Relaxed structures from a DFT study of an O vacancy near the interface of orthorhombic Hf0.5Zr0.5O2(100) on amorphous SiO2

They can include metastable forms and reference structures, such as a clean host or a free molecule. Learned potentials proposed many of the starting structures, and made any amorphous part.

A periodic cell (Hf50O347Si74Zr50, charge +1, net moment 1 μB), relaxed in HSE06:
521
Lattice="11.3553 11.343 0 -11.2586 11.343 0 0 0 25.8547" pbc="T T T"
O -1.622 7.973 0.019
O -1.546 19.329 0.038
O -0.101 10.253 0.05
O 2.934 17.365 0.055
O -0.028 21.564 0.094
O 2.873 5.985 0.187
O 4.954 7.638 0.249
O -6.325 7.66 0.238
O 7.274 8.839 0.247
O -4.501 12.422 0.186
O 6.794 12.395 0.173
O 0.339 6.773 0.324
O -4.019 8.86 0.274
O -1.929 13.243 0.282
O 9.363 13.218 0.287
O 0.451 18.156 0.253
O -8.832 10.944 0.404
O 2.457 10.921 0.367
O -6.352 15.479 0.403
O 4.953 15.484 0.399
Zr -2.124 15.486 0.94
Zr -2.2 4.115 0.966
Hf 1.082 4.967 0.965
Zr -8.848 13.177 0.965
Zr 2.459 13.178 0.957
Hf 1.179 16.354 0.954
Hf -7.712 9.329 1.091
Hf 3.558 9.291 1.063
Zr -0.016 8.589 1.204
Zr 0.051 19.905 1.249
Zr 4.65 5.831 1.314
Zr -4.463 10.703 1.29
Zr 6.835 10.678 1.287
Zr 4.686 17.196 1.269
Hf -3.085 7.393 1.414
Hf -0.793 11.946 1.437
Hf -5.338 14.132 1.365
Hf 5.958 14.125 1.361
Hf -3.029 18.739 1.401
Hf 10.507 11.937 1.454
O 8.791 10.747 1.76
O -2.511 10.758 1.758
O -7.016 12.966 1.785
O 4.288 12.966 1.786
O -0.328 15.089 1.831
O -0.406 3.708 1.857
O -4.731 6.205 1.876
O 1.855 8.459 1.889
O -4.662 17.547 1.869
O 1.942 19.814 1.877
O 2.013 3.411 2.443
O -5.985 10.094 2.408
O 5.312 10.094 2.403
O -3.563 14.679 2.423
O 2.064 14.739 2.45
O 7.723 14.671 2.434
O 0.932 1.092 2.466
O 0.977 12.435 2.453
O -2.43 5.611 2.6
O -1.404 7.93 2.566
O 3.192 16.928 2.581
O -2.366 16.96 2.582
O -1.371 19.28 2.58
O 3.21 5.59 2.676
O -7.138 7.909 2.676
O 4.149 7.925 2.669
O -0.279 10.231 2.693
O 6.52 12.368 2.75
O -0.232 21.573 2.717
O -4.783 12.375 2.752
O 0.703 6.148 2.938
O 0.733 17.559 2.9
O -3.819 8.697 2.97
O 7.48 8.708 2.951
O -8.286 10.748 3.042
O 3.012 10.755 3.026
O -5.963 15.398 2.998
O 5.325 15.41 2.993
O -1.517 1.631 3.111
O -1.46 12.992 3.095
Zr 0.253 2.852 3.627
Zr 2.418 7.329 3.622
Zr -6.662 11.863 3.627
Zr 4.637 11.857 3.617
Zr 0.301 14.197 3.611
Zr 2.475 18.683 3.617
Zr -4.259 5.125 3.658
Zr -2.038 9.697 3.731
Zr 9.261 9.7 3.738
Zr -4.196 16.464 3.651
Hf 3.429 4.084 4.028
Hf -1.004 6.301 4.025
Hf -5.65 8.598 3.978
Hf 5.65 8.597 3.965
Hf -10.047 10.888 3.998
Hf 1.257 10.886 3.984
Hf -3.302 13.165 4.02
Hf 7.993 13.161 4.029
Hf 3.472 15.431 3.997
Hf -0.958 17.655 4.025
O -0.96 4.25 4.532
O -5.467 6.547 4.487
O 5.843 6.544 4.473
O 1.263 8.804 4.509
O -3.191 11.117 4.532
O 8.112 11.115 4.541
O -7.744 13.341 4.472
O 3.569 13.353 4.463
O -0.898 15.605 4.52
O 1.317 20.146 4.51
O 0.514 1.288 5.036
O -6.234 10.354 5.031
O 5.075 10.352 5.026
O 0.567 12.634 5.022
O 2.758 5.823 5.127
O -1.729 8.1 5.059
O -3.949 14.91 5.053
O 7.348 14.912 5.06
O 2.816 17.166 5.087
O -1.679 19.444 5.068
O 1.686 3.555 5.236
O -2.831 5.832 5.232
O 1.735 14.905 5.233
O -2.776 17.176 5.225
O -7.349 8.088 5.286
O 3.96 8.085 5.27
O -0.582 10.384 5.273
O -5.056 12.646 5.343
O 6.251 12.646 5.35
O -0.531 21.724 5.295
O 0.194 6.543 5.714
O -4.327 8.838 5.672
O 6.983 8.835 5.666
O -8.823 11.102 5.725
O 2.492 11.108 5.706
O -2.068 13.385 5.746
O -6.559 15.619 5.708
O 4.738 15.62 5.707
O 0.254 17.891 5.709
O 9.225 13.38 5.762
Zr -2.201 4.089 6.307
Zr 4.58 6.352 6.284
Zr 0.08 8.636 6.272
Zr -4.447 10.899 6.292
Zr 6.86 10.897 6.293
Zr -8.952 13.149 6.295
Zr 2.362 13.155 6.279
Zr -2.143 15.434 6.3
Zr 4.624 17.689 6.288
Zr 0.128 19.981 6.285
Hf -3.185 7.436 6.598
Hf -7.655 9.69 6.628
Hf 3.655 9.69 6.61
Hf -0.886 11.985 6.607
Hf 10.411 11.985 6.626
Hf -3.132 18.782 6.6
Hf 1.364 5.144 6.66
Hf -5.397 14.232 6.664
Hf 5.903 14.236 6.666
Hf 1.414 16.488 6.657
O -4.889 6.267 7.126
O 1.927 8.582 7.132
O -4.826 17.6 7.114
O -0.364 4.002 7.179
O -2.626 10.862 7.182
O 8.677 10.856 7.195
O -7.125 13.112 7.199
O 4.182 13.111 7.192
O -0.309 15.35 7.175
O 1.964 19.939 7.159
O 0.823 1.149 7.603
O -1.415 7.971 7.641
O 5.408 10.25 7.647
O 0.88 12.494 7.588
O 3.148 5.673 7.69
O -5.903 10.257 7.652
O -3.627 14.794 7.709
O 7.668 14.798 7.724
O 3.185 17.032 7.683
O -1.36 19.316 7.654
O -0.269 10.232 7.823
O 1.988 3.407 7.939
O -2.544 5.708 7.851
O -7.048 8.008 7.9
O 4.275 7.996 7.87
O 2.037 14.761 7.949
O -2.478 17.05 7.852
O -0.229 21.577 7.859
O -4.735 12.521 7.981
O 6.568 12.523 7.99
O 0.759 6.292 8.336
O -3.79 8.596 8.329
O 7.529 8.593 8.328
O 0.806 17.638 8.343
O -1.534 1.777 8.432
O -8.239 10.848 8.389
O 3.074 10.843 8.364
O -1.476 13.126 8.413
O -6.008 15.325 8.415
O 5.287 15.335 8.42
Zr -4.376 5.242 8.923
Zr 2.504 7.448 8.874
Zr -2.079 9.752 8.883
Zr 9.223 9.757 8.904
Zr -4.31 16.576 8.911
Zr 2.543 18.791 8.898
Zr 0.179 2.899 8.954
Zr -6.51 11.998 8.964
Zr 4.79 12 8.96
Zr 0.233 14.243 8.952
Hf 1.226 10.841 9.141
Hf -1.099 6.433 9.18
Hf -10.084 10.83 9.17
Hf -1.043 17.784 9.195
Hf 3.427 4.053 9.344
Hf -5.602 8.723 9.303
Hf 5.711 8.72 9.285
Hf -3.314 13.278 9.342
Hf 7.978 13.291 9.358
Hf 3.476 15.4 9.366
O 1.224 8.79 9.649
O -5.611 6.635 9.705
O 5.721 6.63 9.685
O 1.264 20.125 9.697
O -0.999 4.371 9.824
O -0.917 15.725 9.842
O -2.993 11.292 9.977
O 8.304 11.299 9.989
O -7.705 13.327 10.025
O 3.593 13.332 9.999
O 0.657 1.234 10.115
O 0.699 12.577 10.098
O 2.745 5.846 10.248
O -1.702 8.174 10.231
O -6.116 10.493 10.24
O 5.181 10.485 10.232
O 2.783 17.193 10.266
O -1.651 19.521 10.256
O -2.893 5.994 10.412
O -0.581 10.396 10.358
O -3.939 15.059 10.392
O 7.352 15.071 10.415
O -2.832 17.331 10.414
O -0.542 21.745 10.408
O 3.905 8.216 10.542
O 1.611 3.566 10.616
O -7.42 8.24 10.611
O -5.046 12.81 10.626
O 6.246 12.82 10.636
O 1.666 14.901 10.649
O 0.015 6.575 10.998
O -4.279 8.975 10.955
O 7.028 8.973 10.953
O -6.58 15.674 11.036
O 0.071 17.932 11.035
O 2.282 10.864 11.114
O -2.081 13.572 11.131
O 4.714 15.677 11.06
O -2.151 2.233 11.157
O -9.052 10.851 11.154
Zr 4.472 6.422 11.437
Zr 0.131 8.681 11.432
Zr -2.265 4.302 11.498
Zr -9.083 12.909 11.522
Zr 2.229 12.908 11.517
Zr -2.209 15.63 11.494
Zr 4.502 17.781 11.473
Zr 0.168 20.037 11.479
Zr -4.562 10.973 11.687
Zr 6.736 10.988 11.675
Hf -1.27 11.768 11.664
Hf 10.015 11.78 11.701
Hf 1.246 5.294 11.834
Hf -3.071 7.578 11.847
Hf 1.268 16.616 11.869
Hf -3.023 18.918 11.851
Hf -5.356 14.387 12.07
Hf 5.954 14.414 12.118
O -4.926 6.414 12.172
O 6.399 6.405 12.153
O 1.821 8.242 12.271
Hf 3.352 9.505 12.292
Hf -7.986 9.542 12.395
O 1.832 19.649 12.39
O -0.431 4.026 12.49
O -0.396 15.34 12.538
O 0.254 1.514 12.63
O -2.847 11.145 12.595
O 8.44 11.137 12.615
O 0.327 12.84 12.601
O 3.026 5.821 12.821
O 3.024 17.207 12.843
O -1.403 8.196 12.878
O -0.332 10.341 12.936
O -1.375 19.561 12.929
O -2.523 5.824 13.007
O -7.817 12.284 12.987
O 3.505 12.364 12.98
O -2.481 17.154 13.008
O -0.32 21.72 13.02
O -6.14 10.39 13.108
O 5.158 10.409 13.053
O -5.192 12.613 13.122
O 6.115 12.63 13.137
O 1.911 3.28 13.236
O -6.696 7.754 13.238
O 4.625 7.755 13.172
O -3.82 15.156 13.182
O 7.502 15.178 13.238
O 1.936 14.63 13.316
Si 0.288 2.921 13.401
Si 0.327 14.213 13.43
O -4.009 8.312 13.542
O -6.729 14.735 13.547
Si -5.193 7.267 13.593
Si 6.109 7.253 13.573
O 7.294 8.296 13.557
O 4.582 14.8 13.578
O 0.822 5.849 13.764
Si -6.469 11.853 13.788
Si 4.827 11.852 13.771
O 0.83 17.203 13.797
Si -0.946 9.285 14.014
Si -3.474 16.481 14.122
Si -0.956 20.656 14.072
Si -3.487 5.174 14.161
O 2.724 9.858 14.161
Si 2.298 6.119 14.311
O -8.621 9.892 14.317
Si 2.302 17.489 14.342
Si 3.17 3.502 14.36
Si 3.225 14.878 14.403
O -4.802 6.049 14.632
O -4.783 17.362 14.604
O 0.331 8.723 14.808
O -0.214 2.807 14.887
O -0.246 13.982 14.875
O 0.306 20.125 14.921
O -2.067 9.592 15.137
O 2.909 4.875 15.156
O 2.556 7.434 15.184
Si 1.902 8.922 15.166
O 9.194 9.621 15.225
O 2.95 16.263 15.182
O 2.511 18.792 15.263
Si 1.873 20.282 15.259
O -6.5 12.008 15.417
O 4.799 11.964 15.398
O -8.407 13.677 15.447
O -2.621 4.977 15.513
O 2.978 13.739 15.527
O -2.634 16.201 15.471
O 0.408 11.613 16.001
Si 0.012 1.792 16.151
Si -0.227 13.073 16.207
O -1.906 18.587 16.324
Si 4.216 13.144 16.37
Si -7.184 13.155 16.364
O -1.756 7.328 16.458
O 5.277 14.373 16.535
O -6.24 14.475 16.541
Si -2.042 8.921 16.623
O 9.836 12.772 16.584
O -1.777 12.871 16.619
Si -2.164 20.151 16.629
Si -1.843 5.741 16.726
O 1.825 9.536 16.682
Si -1.94 17.014 16.691
O 1.76 20.828 16.854
O -0.434 4.988 16.999
O -0.521 16.317 17.047
Si 0.591 10.464 17.154
O 0.743 2.683 17.296
O 0.55 13.95 17.323
O -3.805 14.364 17.335
O -3.468 9.131 17.415
O 7.698 9.072 17.439
O -0.806 9.645 17.4
O 7.703 14.153 17.362
O -0.897 20.644 17.565
Si 8.993 13.339 17.844
Si 6.261 14.747 17.758
Si -5.26 14.885 17.756
Si 0.571 21.187 17.837
O -7.633 12.717 17.87
O 3.777 12.729 17.88
Si -2.602 13.459 17.871
Si -0.106 3.819 18.081
Si -0.231 15.12 18.118
O 6.317 16.33 18.113
O -2.685 16.883 18.1
O -2.541 5.516 18.158
O -5.212 16.458 18.157
O 0.93 11.277 18.514
O -10.859 11.371 18.457
O -1.402 3.011 18.663
O 8.543 12.064 18.712
O -3.227 12.242 18.714
O -1.573 14.405 18.707
Si -4.162 8.867 18.876
Si 7.003 8.851 18.919
Si -3.879 5.732 18.996
O -5.747 14.054 19.05
Si -3.973 17.102 19.012
O 5.729 13.965 19.07
O -3.993 7.311 19.216
O 5.403 9.007 19.215
O -5.773 9.056 19.184
O 0.715 4.362 19.327
O 7.261 7.326 19.323
Si 4.363 13.145 19.347
Si -7.06 13.172 19.34
O 0.649 15.658 19.337
O 0.878 20.726 19.53
O 1.426 18.186 19.582
O 1.262 6.921 19.718
O -3.419 9.876 19.903
O 7.726 9.887 19.931
Si 0.339 10.957 19.982
O -1.205 11.314 20.045
Si -2.788 11.36 19.991
Si 0.311 22.306 20.031
O 0.51 9.379 20.139
Si 8.552 11.25 20.089
O 4.746 11.814 20.149
O -6.627 11.851 20.14
Si 1.211 16.747 20.343
O -3.786 5.046 20.447
Si 1.194 5.45 20.383
O -8.146 8.679 20.405
O -8.017 13.987 20.383
O 3.426 13.996 20.375
O -3.821 16.351 20.422
Si 1.69 19.529 20.415
O 3.045 8.731 20.468
O 10.069 10.821 20.485
Si 1.511 8.242 20.62
Si -6.522 8.783 20.61
Si 4.648 8.758 20.654
O 2.677 5.114 20.895
O 2.654 16.381 20.915
O -10.163 11.613 21.15
O 1.057 11.791 21.145
O 5.142 15.751 21.205
O -3.265 12.127 21.306
O 8.055 12.214 21.251
O -6.177 15.595 21.263
Si 3.544 3.881 21.429
O -6.018 7.448 21.359
O 5.154 7.405 21.385
Si 3.648 15.234 21.426
O 0.228 16.996 21.603
O 0.227 5.49 21.685
O -6.198 9.936 21.694
O 5.048 9.898 21.735
Si -6.557 11.498 21.722
Si 4.732 11.468 21.733
Si -4.674 15.902 21.713
Si 6.655 15.953 21.701
O 0.899 19.483 21.822
O 1.038 7.928 22.136
O -3.98 14.559 22.255
O 7.251 14.567 22.25
O -7.966 11.709 22.427
O 3.32 11.769 22.392
Si -3.992 12.966 22.44
Si 7.296 12.976 22.433
O 5.82 12.346 22.539
O -5.505 12.41 22.526
Si -9.528 11.92 22.626
Si 1.746 11.997 22.576
Si 0.46 18.147 22.73
O -4.753 5.757 22.846
O -4.76 17.071 22.832
Si 0.453 6.593 22.859
Si -5.762 7.025 22.908
Si 5.462 6.974 22.92
O 3.277 3.653 23.012
O 3.434 15.001 23.02
O 1.364 2.057 23.144
O 1.452 13.477 23.162
O 4.205 18.053 23.644
O 4.102 6.625 23.697
O -0.913 6.728 23.698
O -10.066 10.855 23.717
O 1.23 10.92 23.68
O 1.719 17.87 23.664
O -0.848 18.195 23.662
O -5.069 8.223 23.768
O 6.175 8.174 23.765
O -3.168 12.712 23.809
O 8.144 12.731 23.79
O 1.621 6.198 23.882
Si 2.451 2.826 24.136
Si 2.566 14.194 24.14
Si 2.929 18.379 24.623
Si 2.835 6.918 24.693
O -7.986 13.07 24.961
O 3.361 13.086 24.98
O 2.682 8.451 25.173
O 2.808 19.891 25.159
Si -1.121 6.431 25.293
Si -5.392 8.69 25.267
Si 5.886 8.658 25.263
Si -10.15 11.066 25.309
Si 1.145 11.091 25.269
Si 7.985 13.234 25.297
Si -3.312 13.254 25.299
Si -1.036 17.815 25.259
O 1.828 3.561 25.489
O 1.926 14.937 25.49
O -0.546 16.18 25.516
O -0.634 4.789 25.552
O -6.058 10.117 25.646
O 5.218 10.084 25.64
O -3.796 14.757 25.642
O 7.495 14.734 25.652
O 0.586 1.19 25.794
O -2.669 5.889 25.845
O 0.645 12.558 25.787
O -2.591 17.255 25.809
